Relaxed point defects in SmErO3 (Pnma)

Each is one defect in a periodic cell, named by the atoms that it adds and removes. Nearby atoms may have rearranged, and its site needn't be the most stable one. Unless it was free, the lattice is the bulk crystal's, which may come from another functional.

One O vacancy (Er16O47Sm16, charge -4), loosely relaxed in r2SCAN:
79
Lattice="0 0 11.3869 -5.9619 -8.3566 5.6935 5.9619 -8.3566 5.6935" pbc="T T T"
Sm -0.297 -1.95 2.868
O 1.397 -3.13 4.185
O -1.957 -3.918 4.777
O -0.379 -6.282 4.934
Er 0.08 -4.138 5.605
Er -0.079 -8.366 5.746
Sm 3.239 -6.492 5.699
Sm -2.606 -6.029 5.844
O 0.393 -2.092 6.513
O -4.182 -7.561 6.738
O 1.875 -7.989 6.754
O 1.755 -4.977 6.797
O -1.192 -7.475 7.408
O 4.866 -8.106 7.509
O -1.075 -4.497 7.535
O -2.599 -10.336 7.691
O 3.358 -10.611 7.874
Er -2.953 -8.298 8.425
Sm 0.315 -6.013 8.493
Er -3.074 -12.402 8.604
Sm -0.295 -10.702 8.591
Er 2.958 -8.432 8.62
Sm -0.354 -2.371 8.645
O -3.38 -6.111 9.127
O 2.59 -6.394 9.367
O 1.084 -12.219 9.546
O -4.848 -8.669 9.575
O 1.088 -3.864 9.574
O 1.192 -9.236 9.652
O -1.756 -11.733 10.285
O 4.182 -9.204 10.297
O -1.888 -8.745 10.299
O -1.791 -3.384 10.275
O -0.417 -14.629 10.544
O -0.42 -6.275 10.63
Sm 2.581 -10.714 11.183
Sm -3.29 -10.231 11.338
Er 0.055 -8.354 11.311
Sm -2.75 -6.487 11.329
Er 5.869 -8.39 11.443
Er -0.108 -12.577 11.496
Sm 3.363 -6.024 11.516
Er -0.193 -4.235 11.594
O 0.381 -10.427 12.116
O 0.348 -2.05 12.084
O 1.926 -12.845 12.311
O -4.069 -8.021 12.437
O 1.937 -4.486 12.365
O 1.755 -7.518 12.464
O -1.412 -13.685 12.865
O 4.751 -7.466 13.09
O -1.094 -8.055 13.2
O 3.335 -10.328 13.369
O -2.553 -10.61 13.488
O -0.447 -4.22 13.876
Er 3 -8.3 14.111
Sm 0.249 -6.435 14.141
Er -2.71 -4.389 14.075
Sm 0.294 -14.788 14.17
Er -2.83 -12.681 14.151
Er 2.731 -12.345 14.328
Sm -0.279 -10.25 14.282
Er -3.02 -8.429 14.32
O 2.521 -6.107 14.936
O -3.337 -6.395 15.056
O -4.774 -9.24 15.344
O 1.099 -8.664 15.262
O -1.788 -9.2 15.987
O 4.037 -8.696 16.005
O -1.987 -12.258 16.144
O -0.383 -14.674 16.327
Er 0.121 -12.489 16.889
Sm -3.416 -10.699 16.931
Er -5.901 -8.33 16.996
Sm 2.69 -10.227 17.084
O 0.401 -10.442 17.829
O 1.731 -13.325 18.158
O -1.1 -12.861 18.912
Sm 0.356 -14.356 19.817

One O vacancy (Er16O47Sm16, charge -3, atomic moments summing to 0.7 μB), loosely relaxed in r2SCAN:
79
Lattice="0 0 11.3869 -5.9619 -8.3566 5.6935 5.9619 -8.3566 5.6935" pbc="T T T"
Sm -0.316 -1.885 2.919
O 1.234 -3.281 4.021
O -1.832 -3.812 4.603
O -0.339 -6.241 4.907
Er -0.053 -8.353 5.744
Sm 3.267 -6.431 5.721
Er 0.09 -4.151 5.65
Sm -2.587 -6.104 5.761
O 0.427 -2.076 6.473
O 1.868 -7.89 6.783
O -4.154 -7.556 6.764
O 1.829 -4.882 6.812
O -1.185 -7.46 7.41
O -1.04 -4.487 7.54
O 4.915 -8.134 7.559
O -2.592 -10.329 7.767
O 3.397 -10.574 7.862
Sm 0.39 -6.039 8.434
Er -2.926 -8.247 8.468
Er -3.03 -12.441 8.61
Sm -0.308 -10.683 8.632
Er 2.955 -8.408 8.619
Sm -0.327 -2.352 8.611
O -3.393 -6.141 9.302
O 2.611 -6.377 9.378
O 1.085 -12.21 9.542
O 1.169 -9.165 9.601
O -4.859 -8.697 9.576
O 1.122 -3.84 9.558
O 4.18 -9.146 10.316
O -1.778 -3.365 10.269
O -1.804 -11.805 10.354
O -1.943 -8.726 10.373
O -0.366 -14.645 10.541
O -0.408 -6.261 10.564
Sm 2.64 -10.677 11.251
Sm -3.293 -10.302 11.337
Er 0.056 -8.361 11.302
Er 5.897 -8.353 11.447
Er -0.078 -4.2 11.406
Er -0.048 -12.602 11.525
Sm -2.669 -6.419 11.466
Sm 3.314 -6.084 11.553
O 0.405 -10.455 11.952
O 2.061 -12.837 12.242
O 0.414 -2.102 12.152
O -4.069 -7.953 12.438
O 1.768 -7.644 12.479
O 1.689 -4.743 12.623
O -1.367 -13.704 12.899
O -1.253 -5.044 13.034
O 4.762 -7.506 13.108
O -1.125 -7.907 13.158
O 3.388 -10.34 13.394
O -2.52 -10.56 13.481
Sm 0.357 -6.404 14.09
Er -2.944 -4.271 14.146
Sm 0.283 -14.789 14.223
Er -2.729 -12.637 14.233
Sm -0.152 -10.191 14.202
Er 3.034 -8.313 14.165
Er 2.777 -12.394 14.322
Er -2.982 -8.441 14.301
O -3.37 -6.376 15.004
O 2.602 -6.149 14.951
O 1.125 -8.611 15.29
O -4.775 -9.219 15.354
O -1.875 -9.034 16.101
O 4.051 -8.677 16.06
O -0.43 -14.645 16.355
O -2.199 -12.343 16.38
Er 0.013 -12.409 16.863
Sm -3.342 -10.551 16.981
Er -5.897 -8.332 17.02
Sm 2.682 -10.218 17.069
O 0.418 -10.408 17.91
O 1.768 -13.278 18.125
O -1.092 -12.852 18.942
Sm 0.326 -14.402 19.781

One O vacancy (Er16O47Sm16, charge -1, atomic moments summing to 0.6 μB), loosely relaxed in r2SCAN:
79
Lattice="0 0 11.3869 -5.9619 -8.3566 5.6935 5.9619 -8.3566 5.6935" pbc="T T T"
Sm -0.318 -1.883 2.918
O 1.21 -3.302 3.998
O -1.89 -3.817 4.666
O -0.378 -6.258 4.914
Er -0.057 -8.342 5.735
Er 0.073 -4.154 5.651
Sm 3.305 -6.461 5.758
Sm -2.619 -6.071 5.8
O 0.415 -2.089 6.476
O 1.885 -7.962 6.759
O -4.165 -7.543 6.784
O 1.778 -4.959 6.798
O -1.197 -7.486 7.394
O 4.877 -8.061 7.535
O -1.098 -4.519 7.537
O -2.568 -10.329 7.748
O 3.387 -10.573 7.849
Er -2.933 -8.271 8.468
Sm 0.317 -6.062 8.454
Er -3.025 -12.437 8.617
Sm -0.3 -10.657 8.577
Er 2.939 -8.406 8.64
Sm -0.334 -2.303 8.616
O -3.38 -6.14 9.315
O 2.576 -6.365 9.362
O 1.099 -3.826 9.545
O 1.078 -12.185 9.551
O -4.866 -8.705 9.559
O 1.182 -9.219 9.659
O -1.779 -11.725 10.301
O 4.174 -9.155 10.317
O -1.772 -3.373 10.281
O -1.921 -8.703 10.369
O -0.385 -14.621 10.584
O -0.406 -6.259 10.604
Sm 2.629 -10.646 11.279
Sm -3.309 -10.256 11.311
Er 0.07 -8.354 11.321
Er 5.895 -8.356 11.441
Er -0.067 -4.191 11.424
Er -0.078 -12.554 11.466
Sm -2.644 -6.444 11.465
Sm 3.345 -6.053 11.504
O 0.397 -10.426 12.144
O 0.388 -2.086 12.153
O 1.956 -12.86 12.343
O -4.05 -7.986 12.419
O 1.787 -7.559 12.469
O 1.868 -4.561 12.457
O -1.332 -13.558 12.95
O 4.767 -7.497 13.099
O -1.206 -5.03 13.08
O -1.097 -7.961 13.2
O 3.365 -10.342 13.431
O -2.542 -10.571 13.451
Sm 0.333 -6.433 14.14
Sm 0.302 -14.779 14.185
Er -2.883 -12.634 14.167
Er 3.03 -8.291 14.151
Er -2.927 -4.28 14.179
Er 2.826 -12.413 14.333
Sm -0.295 -10.236 14.288
Er -3.022 -8.429 14.311
O -3.384 -6.383 15.034
O 2.584 -6.142 14.983
O 1.085 -8.678 15.232
O -4.761 -9.231 15.369
O -1.786 -9.161 15.993
O 4.075 -8.699 16.033
O -1.963 -12.21 16.133
O -0.401 -14.648 16.335
Er 0.119 -12.511 16.947
Sm -3.331 -10.621 16.985
Er -5.877 -8.341 17.026
Sm 2.72 -10.211 17.08
O 0.415 -10.447 17.81
O 1.783 -13.33 18.171
O -1.081 -12.879 18.894
Sm 0.311 -14.427 19.836

One O vacancy (Er16O47Sm16, charge +2), relaxed in HSE06:
79
Lattice="0 0 11.3869 -5.9619 -8.3566 5.6935 5.9619 -8.3566 5.6935" pbc="T T T"
Sm -0.296 -2.223 2.973
O 1.066 -3.817 3.832
O -1.784 -3.422 4.575
O -0.406 -6.291 4.919
Er 5.878 -8.381 5.74
Sm -2.66 -6.487 5.721
Sm 3.239 -6.152 5.682
Er -0.031 -4.203 5.716
O 0.432 -2.064 6.426
O -4.091 -7.947 6.745
O 1.794 -7.628 6.746
O 1.964 -4.581 6.716
O 4.729 -7.475 7.363
O -1.11 -5.07 7.4
O -1.074 -8.002 7.526
O -2.572 -10.552 7.757
O 3.452 -10.33 7.818
Er -2.757 -4.294 8.34
Er 3.038 -8.259 8.483
Sm 0.343 -6.507 8.467
Er 2.923 -12.458 8.589
Er -3.01 -8.412 8.606
Sm -0.247 -1.879 8.569
Sm -0.312 -10.259 8.66
O -3.469 -6.26 9.286
O 2.558 -6.169 9.353
O 1.086 -8.707 9.525
O 1.167 -11.714 9.664
O -4.779 -9.149 9.655
O 1.209 -3.31 9.687
O -1.805 -9.142 10.314
O -1.998 -3.798 10.336
O -1.948 -12.212 10.397
O 4.098 -8.716 10.35
O -0.48 -6.289 10.605
O -0.44 -14.625 10.665
Sm -3.315 -10.625 11.282
Sm 2.681 -10.263 11.263
Er -5.871 -8.303 11.343
Er 0.047 -4.18 11.341
Er 0.064 -12.507 11.377
Er -0.043 -8.328 11.407
Sm -2.731 -5.968 11.375
Sm 3.298 -6.487 11.486
O 0.424 -10.43 12.109
O 0.376 -2.117 12.198
O 1.982 -8.066 12.339
O 1.817 -13.322 12.497
O -4.143 -7.458 12.468
O 1.775 -5.011 12.464
O -1.183 -4.726 13.142
O 4.878 -7.996 13.232
O 3.466 -10.586 13.373
O -2.671 -10.318 13.433
O -0.908 -7.947 13.399
O -0.85 -12.695 13.465
Sm 0.301 -14.543 14.061
Sm -0.506 -10.364 14.13
Er -2.978 -8.222 14.157
Sm 0.275 -6.123 14.176
Er 2.982 -4.249 14.161
Er -2.996 -12.468 14.327
Er 2.906 -8.548 14.278
O 2.501 -6.456 14.98
O -3.435 -6.154 15.004
O -4.904 -8.676 15.23
O 1.231 -9.539 15.424
O -1.736 -11.616 15.98
O 4.182 -9.157 15.964
O -1.992 -8.679 16.1
O -0.365 -14.506 16.248
Sm -3.327 -10.255 17.009
Er 0.043 -8.44 17.04
Sm 2.719 -10.559 17.11
Er -0.185 -12.496 17.247
O 1.911 -12.743 17.939
O 0.413 -10.444 17.944
O -1.201 -13.389 18.819
Sm 0.246 -14.839 19.943

One O vacancy (Er16O47Sm16, charge +1, atomic moments summing to 0.5 μB), loosely relaxed in HSE06:
79
Lattice="0 0 11.3869 -5.9619 -8.3566 5.6935 5.9619 -8.3566 5.6935" pbc="T T T"
Sm -0.308 -2.268 2.906
O 1.047 -3.826 3.842
O -1.927 -3.871 4.724
O -0.429 -6.396 4.891
Sm 3.253 -6.504 5.717
Sm -2.683 -6.067 5.729
Er 0.069 -4.272 5.753
O 0.438 -2.201 6.474
O 1.903 -8.036 6.685
O -4.169 -7.49 6.815
O 1.816 -5.061 6.821
O 4.761 -7.566 7.439
O -1.05 -8.021 7.518
O -1.161 -5.004 7.455
O -2.559 -10.448 7.766
O 3.416 -10.444 7.789
Er -3.04 -8.341 8.482
Sm 0.343 -6.49 8.455
Er -2.803 -4.209 8.539
Er 2.923 -4.205 8.499
Er -2.932 -12.519 8.594
Sm -0.318 -10.263 8.621
Er 3.045 -8.375 8.597
Sm -0.294 -1.892 8.595
O 2.564 -6.265 9.335
O -3.453 -6.214 9.325
O 1.046 -8.704 9.539
O 1.186 -11.732 9.648
O -4.785 -9.134 9.604
O 1.209 -3.354 9.62
O -1.802 -11.67 10.266
O 4.157 -9.219 10.267
O -1.812 -3.321 10.257
O -1.921 -8.682 10.38
O -0.445 -14.503 10.621
O -0.438 -6.156 10.567
Er -0.056 -12.437 11.335
Sm 2.684 -10.653 11.317
Sm -3.286 -10.228 11.31
Er 5.908 -8.424 11.307
Er -0.048 -4.097 11.297
Er 0.048 -16.642 11.448
Er 0.039 -8.267 11.45
Sm -2.69 -6.458 11.448
Sm 3.272 -6.095 11.466
O 0.422 -10.324 12.189
O 0.433 -1.982 12.166
O 1.906 -12.888 12.435
O -4.055 -8.012 12.369
O 1.929 -4.518 12.36
O 1.781 -7.496 12.518
O -1.194 -7.556 13.144
O 4.882 -7.988 13.211
O -1.058 -4.534 13.211
O -0.96 -12.816 13.333
O 3.437 -10.475 13.437
O -2.559 -10.436 13.439
Sm 0.304 -14.524 14.108
Sm 0.303 -6.083 14.144
Er 2.895 -8.385 14.175
Sm -0.402 -10.598 14.277
Er -2.929 -8.354 14.266
O -3.421 -6.264 15.007
O 2.54 -6.29 14.99
O -4.934 -8.668 15.213
O 1.194 -9.271 15.328
O -1.8 -9.228 15.921
O -1.861 -12.161 16.07
O 4.045 -8.687 16.076
O -0.418 -14.709 16.272
Sm -3.268 -10.66 17.015
Er -0.053 -8.467 16.997
Sm 2.711 -10.229 17.05
Er 0.007 -12.641 17.23
O 0.433 -10.585 17.88
O 1.792 -13.394 18.205
O -1.182 -13.326 18.848
Sm 0.3 -14.822 19.884
Er 2.914 -12.544 19.881

One O vacancy (Er16O47Sm16), relaxed in HSE06:
79
Lattice="0 0 11.3869 -5.9619 -8.3566 5.6935 5.9619 -8.3566 5.6935" pbc="T T T"
Sm -0.32 -2.269 2.908
O 1.048 -3.816 3.848
O -1.914 -3.839 4.708
O -0.433 -6.388 4.892
Er -0.053 -0.086 5.617
Sm 3.277 -6.478 5.751
Sm -2.677 -6.075 5.758
Er 0.055 -4.268 5.759
O 0.435 -2.205 6.48
O 1.895 -8.005 6.688
O -4.162 -7.501 6.813
O 1.803 -5.049 6.825
O 4.758 -7.566 7.436
O -1.061 -7.989 7.519
O -1.173 -4.984 7.456
O -2.558 -10.457 7.758
O 3.404 -10.452 7.76
Er -3.042 -8.353 8.486
Sm 0.328 -6.459 8.455
Er 2.933 -4.197 8.495
Er -2.925 -12.529 8.588
Sm -0.324 -10.267 8.631
Er 3.036 -8.376 8.58
Er -2.881 -4.174 8.572
Sm -0.308 -1.912 8.613
O -3.407 -6.259 9.305
O 2.559 -6.269 9.33
O 1.186 -11.731 9.637
O -4.783 -9.152 9.611
O 1.054 -8.724 9.556
O 1.206 -3.368 9.626
O 4.161 -9.225 10.25
O -1.756 -3.296 10.224
O -1.8 -11.674 10.26
O -1.909 -8.714 10.379
O -0.434 -14.509 10.597
O -0.443 -6.153 10.575
Er -0.05 -12.45 11.329
Sm 2.678 -10.643 11.314
Sm -3.284 -10.245 11.317
Er -0.04 -4.099 11.305
Er 0.048 -16.634 11.446
Sm -2.702 -6.456 11.444
Er 0.037 -8.265 11.456
Sm 3.288 -6.081 11.458
O 0.429 -10.328 12.187
O 0.436 -1.978 12.175
O 1.908 -12.896 12.408
O -4.058 -8.009 12.375
O 1.916 -4.532 12.377
O 1.783 -7.485 12.52
O -1.208 -7.526 13.13
O -1.04 -12.898 13.241
O 4.888 -7.978 13.204
O -1.059 -4.534 13.213
O 3.419 -10.456 13.431
O -2.559 -10.447 13.44
Sm 0.318 -14.482 14.141
Er 2.91 -8.358 14.179
Sm 0.31 -6.083 14.15
Sm -0.331 -10.611 14.308
Er -2.917 -8.366 14.27
O -3.408 -6.269 15.029
O 2.546 -6.278 15.014
O -4.912 -8.712 15.23
O 1.176 -9.185 15.309
O -1.799 -9.23 15.939
O -1.886 -12.182 16.087
O 4.057 -8.706 16.066
O -0.421 -14.733 16.286
Sm -3.275 -10.652 17.011
Sm 2.688 -10.254 17.002
Er -0.05 -8.455 17.007
Er 0.046 -12.62 17.189
O 0.42 -10.568 17.894
O 1.771 -13.428 18.25
O -1.191 -13.339 18.843
Sm 0.316 -14.814 19.857
Er 2.917 -12.547 19.89

One O vacancy (Er16O47Sm16, charge -1, atomic moments summing to 0.6 μB), loosely relaxed in HSE06:
79
Lattice="0 0 11.3869 -5.9619 -8.3566 5.6935 5.9619 -8.3566 5.6935" pbc="T T T"
Sm -0.306 -1.853 2.904
O 1.207 -3.269 4.001
O -1.908 -3.854 4.669
O -0.401 -6.271 4.9
Er 0.074 -4.154 5.646
Er -0.053 -8.352 5.732
Sm 3.293 -6.467 5.751
Sm -2.627 -6.05 5.786
O 0.428 -2.097 6.484
O 1.928 -8.015 6.723
O -4.172 -7.506 6.786
O 1.765 -4.994 6.8
O -1.184 -7.458 7.389
O 4.903 -8.079 7.566
O -1.08 -4.488 7.551
O -2.548 -10.312 7.747
O 3.413 -10.589 7.817
Er -2.927 -8.242 8.462
Sm 0.305 -6.028 8.462
Er -3.031 -12.427 8.629
Sm -0.285 -10.69 8.576
Er 2.939 -8.428 8.646
Sm -0.324 -2.33 8.618
O -3.394 -6.125 9.329
O 2.559 -6.385 9.371
O 1.063 -12.219 9.534
O 1.086 -3.857 9.528
O -4.877 -8.675 9.552
O 1.177 -9.242 9.651
O -1.773 -11.701 10.307
O 4.178 -9.184 10.317
O -1.754 -3.333 10.281
O -1.946 -8.664 10.388
O -0.398 -14.613 10.572
O -0.42 -6.251 10.594
Sm 2.652 -10.677 11.302
Sm -3.298 -10.235 11.319
Er 0.075 -8.352 11.312
Er 5.889 -8.353 11.447
Er -0.07 -4.19 11.426
Er -0.071 -12.557 11.472
Sm -2.655 -6.468 11.462
Sm 3.324 -6.027 11.495
O 0.422 -10.414 12.146
O 0.419 -2.076 12.164
O 1.994 -12.812 12.324
O -4.032 -8.024 12.407
O 1.888 -4.52 12.444
O 1.779 -7.529 12.467
O -1.336 -13.589 12.941
O 4.765 -7.467 13.1
O -1.202 -5.063 13.077
O -1.093 -7.99 13.203
O -2.517 -10.584 13.441
O 3.393 -10.321 13.416
Er 3.026 -8.273 14.146
Sm 0.315 -6.464 14.144
Sm 0.289 -14.787 14.204
Er -2.882 -12.656 14.159
Er -2.928 -4.296 14.163
Er 2.842 -12.398 14.342
Sm -0.278 -10.207 14.265
Er -3.033 -8.45 14.322
O -3.398 -6.398 15.043
O 2.558 -6.129 14.999
O 1.056 -8.641 15.202
O -4.769 -9.253 15.38
O -1.782 -9.195 15.99
O 4.041 -8.658 16.057
O -2.003 -12.257 16.156
O -0.432 -14.655 16.322
Er 0.109 -12.513 16.955
Sm -3.312 -10.647 17.01
Er -5.885 -8.338 17.034
Sm 2.727 -10.205 17.082
O 0.431 -10.458 17.826
O 1.77 -13.374 18.173
O -1.067 -12.846 18.915
Sm 0.296 -14.393 19.839

One O vacancy (Er16O47Sm16, charge -2), loosely relaxed in HSE06:
79
Lattice="0 0 11.3869 -5.9619 -8.3566 5.6935 5.9619 -8.3566 5.6935" pbc="T T T"
Sm -0.306 -1.875 2.909
O 1.22 -3.277 4.01
O -1.876 -3.825 4.649
O -0.393 -6.252 4.898
Er -0.061 -8.343 5.735
Sm 3.252 -6.466 5.724
Er 0.081 -4.145 5.655
Sm -2.621 -6.054 5.792
O 0.445 -2.087 6.487
O 1.874 -7.941 6.766
O -4.166 -7.514 6.783
O 1.786 -4.955 6.81
O -1.206 -7.444 7.389
O -1.063 -4.492 7.546
O 4.904 -8.134 7.56
O -2.552 -10.311 7.745
O 3.408 -10.592 7.835
Sm 0.335 -6.027 8.443
Er -2.937 -8.247 8.471
Er -3.023 -12.42 8.623
Sm -0.279 -10.693 8.581
Er 2.944 -8.421 8.634
Sm -0.319 -2.349 8.609
O -3.433 -6.127 9.34
O 2.579 -6.379 9.377
O 1.104 -3.849 9.539
O 1.073 -12.198 9.559
O -4.863 -8.714 9.572
O 1.18 -9.233 9.651
O -1.775 -11.713 10.322
O 4.186 -9.181 10.306
O -1.753 -3.333 10.266
O -1.946 -8.683 10.388
O -0.393 -14.627 10.562
O -0.432 -6.254 10.572
Sm 2.644 -10.67 11.271
Sm -3.29 -10.252 11.325
Er 0.069 -8.344 11.313
Er 5.891 -8.358 11.443
Er -0.072 -4.196 11.413
Er -0.081 -12.564 11.523
Sm -2.668 -6.452 11.461
Sm 3.33 -6.03 11.512
O 0.434 -10.401 12.136
O 0.42 -2.088 12.163
O 2.017 -12.811 12.279
O -4.036 -8.003 12.411
O 1.769 -7.538 12.48
O 1.84 -4.573 12.489
O -1.393 -13.699 12.879
O 4.763 -7.47 13.097
O -1.218 -5.053 13.063
O -1.094 -7.954 13.194
O -2.504 -10.581 13.437
O 3.394 -10.328 13.398
Er 3.025 -8.288 14.144
Sm 0.324 -6.435 14.135
Sm 0.26 -14.801 14.207
Er -2.799 -12.656 14.176
Er -2.933 -4.292 14.168
Er 2.775 -12.381 14.35
Sm -0.231 -10.212 14.26
Er -3.016 -8.446 14.312
O -3.387 -6.396 15.042
O 2.558 -6.122 14.972
O 1.089 -8.63 15.245
O -4.758 -9.253 15.377
O -1.78 -9.196 15.986
O 4.055 -8.675 16.042
O -2.047 -12.266 16.236
O -0.435 -14.664 16.324
Er 0.118 -12.495 16.905
Sm -3.327 -10.627 16.999
Er -5.885 -8.338 17.029
Sm 2.715 -10.198 17.07
O 0.431 -10.43 17.846
O 1.767 -13.361 18.177
O -1.07 -12.858 18.927
Sm 0.293 -14.402 19.839

One O vacancy (Er16O47Sm16, charge -3, atomic moments summing to 0.7 μB), relaxed in HSE06:
79
Lattice="0 0 11.3869 -5.9619 -8.3566 5.6935 5.9619 -8.3566 5.6935" pbc="T T T"
Sm -0.312 -1.873 2.913
O 1.227 -3.267 4.015
O -1.839 -3.791 4.607
O -0.365 -6.242 4.886
Er 0.087 -4.153 5.648
Er -0.053 -8.357 5.735
Sm 3.263 -6.43 5.739
Sm -2.601 -6.105 5.753
O 0.444 -2.077 6.485
O 1.872 -7.883 6.777
O -4.159 -7.534 6.774
O 1.823 -4.903 6.813
O -1.188 -7.444 7.4
O -1.024 -4.487 7.546
O 4.925 -8.126 7.573
O 3.418 -10.578 7.83
O -2.577 -10.324 7.757
Sm 0.377 -6.035 8.436
Er -2.929 -8.24 8.474
Er -3.03 -12.441 8.613
Sm -0.291 -10.686 8.618
Er 2.952 -8.419 8.617
Sm -0.307 -2.36 8.608
O -3.416 -6.137 9.329
O 2.594 -6.383 9.382
O 1.083 -12.197 9.535
O 1.169 -9.187 9.602
O -4.873 -8.699 9.57
O 1.11 -3.841 9.554
O -1.803 -11.782 10.348
O 4.182 -9.162 10.309
O -1.763 -3.346 10.265
O -1.945 -8.742 10.376
O -0.377 -14.644 10.539
O -0.424 -6.259 10.553
Sm 2.653 -10.674 11.263
Sm -3.289 -10.3 11.327
Er 0.057 -8.364 11.304
Er 5.897 -8.353 11.448
Er -0.071 -4.202 11.411
Er -0.04 -12.594 11.523
Sm -2.674 -6.416 11.477
Sm 3.305 -6.077 11.535
O 0.435 -10.455 11.968
O 2.079 -12.833 12.233
O 0.436 -2.102 12.172
O -4.065 -7.94 12.432
O 1.772 -7.624 12.481
O 1.696 -4.764 12.624
O -1.365 -13.705 12.897
O -1.246 -5.051 13.037
O 4.762 -7.48 13.102
O -1.117 -7.907 13.163
O 3.408 -10.333 13.385
O -2.518 -10.559 13.453
Sm 0.356 -6.41 14.089
Er -2.94 -4.273 14.148
Sm 0.269 -14.785 14.234
Er -2.737 -12.636 14.229
Sm -0.164 -10.199 14.184
Er 3.038 -8.302 14.168
Er 2.788 -12.393 14.322
Er -2.987 -8.441 14.3
O -3.383 -6.376 15.019
O 2.585 -6.146 14.983
O 1.115 -8.645 15.273
O -4.776 -9.237 15.364
O -1.883 -9.057 16.099
O 4.047 -8.692 16.066
O -0.454 -14.651 16.333
O -2.21 -12.344 16.388
Er 0.018 -12.418 16.866
Sm -3.338 -10.548 16.991
Er -5.9 -8.331 17.026
Sm 2.692 -10.218 17.058
O 0.437 -10.412 17.914
O 1.769 -13.306 18.145
O -1.087 -12.859 18.949
Sm 0.31 -14.394 19.8

One O vacancy (Er16O47Sm16, charge -4), loosely relaxed in HSE06:
79
Lattice="0 0 11.3869 -5.9619 -8.3566 5.6935 5.9619 -8.3566 5.6935" pbc="T T T"
Sm -0.286 -1.961 2.864
O 1.407 -3.128 4.197
O -1.967 -3.926 4.779
O -0.402 -6.284 4.918
Er 0.079 -4.138 5.61
Er -0.076 -8.369 5.739
Sm 3.23 -6.491 5.704
Sm -2.622 -6.022 5.819
O 0.406 -2.094 6.519
O 1.89 -7.996 6.74
O -4.185 -7.537 6.745
O 1.749 -4.996 6.802
O -1.195 -7.454 7.399
O 4.87 -8.111 7.513
O -1.062 -4.491 7.539
O -2.583 -10.327 7.692
O 3.387 -10.616 7.834
Er -2.955 -8.283 8.427
Sm 0.302 -5.997 8.491
Er -3.063 -12.396 8.609
Sm -0.273 -10.716 8.594
Er 2.959 -8.446 8.619
Sm -0.333 -2.38 8.641
O -3.425 -6.106 9.17
O 2.576 -6.403 9.369
O 1.074 -12.222 9.547
O -4.856 -8.674 9.568
O 1.082 -3.868 9.564
O 1.196 -9.254 9.662
O -1.745 -11.712 10.281
O 4.182 -9.232 10.29
O -1.904 -8.732 10.315
O -1.769 -3.343 10.258
O -0.427 -14.629 10.539
O -0.439 -6.275 10.608
Sm 2.597 -10.72 11.202
Sm -3.282 -10.233 11.33
Er 0.053 -8.347 11.318
Sm -2.762 -6.494 11.344
Er 5.867 -8.39 11.435
Er -0.106 -12.578 11.501
Sm 3.343 -6.014 11.502
Er -0.195 -4.234 11.588
O 0.407 -10.42 12.13
O 0.38 -2.05 12.106
O 1.943 -12.837 12.302
O -4.063 -8.034 12.43
O 1.947 -4.477 12.365
O 1.75 -7.492 12.473
O -1.425 -13.701 12.852
O 4.742 -7.446 13.076
O -1.079 -8.05 13.214
O 3.349 -10.319 13.363
O -2.523 -10.615 13.46
O -0.44 -4.22 13.88
Er -2.83 -12.684 14.15
Er 2.999 -8.288 14.112
Sm 0.241 -6.431 14.147
Er -2.715 -4.391 14.066
Sm 0.269 -14.801 14.173
Er 2.74 -12.345 14.329
Sm -0.262 -10.231 14.272
Er -3.019 -8.441 14.317
O 2.495 -6.098 14.962
O -3.354 -6.405 15.056
O 1.093 -8.665 15.257
O -4.767 -9.26 15.357
O -1.783 -9.223 15.979
O 4.032 -8.685 16.01
O -2.008 -12.272 16.157
O -0.418 -14.681 16.302
Er 0.115 -12.492 16.896
Sm -3.399 -10.709 16.95
Er -5.901 -8.333 17.004
Sm 2.701 -10.22 17.068
O 0.422 -10.442 17.847
O 1.709 -13.365 18.171
O -1.092 -12.855 18.921
Sm 0.333 -14.345 19.821

One Er vacancy (Er15O48Sm16, net moment 1 μB), relaxed in r2SCAN:
79
Lattice="0 0 11.3869 -5.9619 8.3566 5.6935 0 -16.7133 -11.3869" pbc="T T T"
O -1.814 -12.177 -6.702
O -0.398 -14.717 -6.432
Sm -3.176 -10.629 -5.793
O -4.548 -8.68 -4.76
O -1.411 -7.728 -4.193
O -1.08 -13.211 -3.835
O -2.516 -10.47 -3.614
Er -3.039 -8.45 -2.891
Sm -5.8 -6.251 -2.897
Sm -0.284 -10.452 -2.757
Er -2.9 -4.187 -2.812
Er -2.875 -12.533 -2.718
O -3.482 -6.35 -2.329
O -4.878 -9.021 -1.802
O -4.715 -3.646 -1.686
O -1.712 -11.593 -1.122
O -1.937 -8.719 -1.105
O -1.694 -3.356 -1.105
O -0.5 -6.2 -0.919
O -0.5 -14.356 -0.681
Sm -3.352 -10.275 -0.1
Sm -2.746 -6.503 -0.099
Sm -3.329 -2.002 -0.117
Er -0.053 -12.411 0.031
Er -5.853 -4.284 0.102
O -5.611 -2.181 0.751
O -4.006 -8.067 0.851
O -3.961 -4.912 0.979
O -4.201 0.329 1.097
O -1.25 -7.414 1.638
O -0.872 -4.334 1.869
O -1.355 0.805 1.914
O -0.965 -12.838 1.988
O -2.56 -10.48 2.015
O -2.606 -2.094 2.084
Sm -5.623 1.831 2.626
Er -2.94 -8.368 2.796
Er -2.982 -4.227 2.758
Er -3.03 4.126 2.819
Sm -0.339 -10.657 2.988
Er -3.003 -0.047 2.95
Sm -5.696 -6.51 3.062
Sm -0.425 -2.217 3.093
O -4.908 -8.61 3.623
O -3.347 -6.261 3.615
O -5.057 -0.367 3.78
O -3.474 2.105 3.766
O -4.709 -3.462 3.963
O -4.71 5.073 4.053
O -1.779 -9.215 4.453
O -1.81 -0.909 4.602
O -1.787 -3.858 4.675
O -0.334 -6.318 4.884
Er -5.947 4.051 5.54
Er -0.062 -8.443 5.583
Sm -2.48 -6.033 5.72
Sm -3.256 -2.377 5.658
Er -0.075 -0.079 5.729
Er -5.948 0.067 5.731
Sm -2.611 2.289 5.88
O -5.481 -1.941 6.519
O -3.982 -4.574 6.659
O -4.037 3.904 6.737
O -5.288 6.93 6.667
O -4.272 0.945 6.788
O -1.116 -4.92 7.461
O -1.225 0.559 7.452
O -2.574 -2.111 7.779
Er -3.137 -0.019 8.429
Sm -5.616 2.279 8.43
Sm -0.373 -1.827 8.814
O -3.4 2.093 9.262
O -4.86 -0.728 9.573
O -4.736 4.796 9.724
O -2.052 -0.42 10.276
Sm -2.512 1.588 11.423
Er -5.786 4.135 11.527
O -5.576 6.201 12.259
O -4.105 3.233 12.555
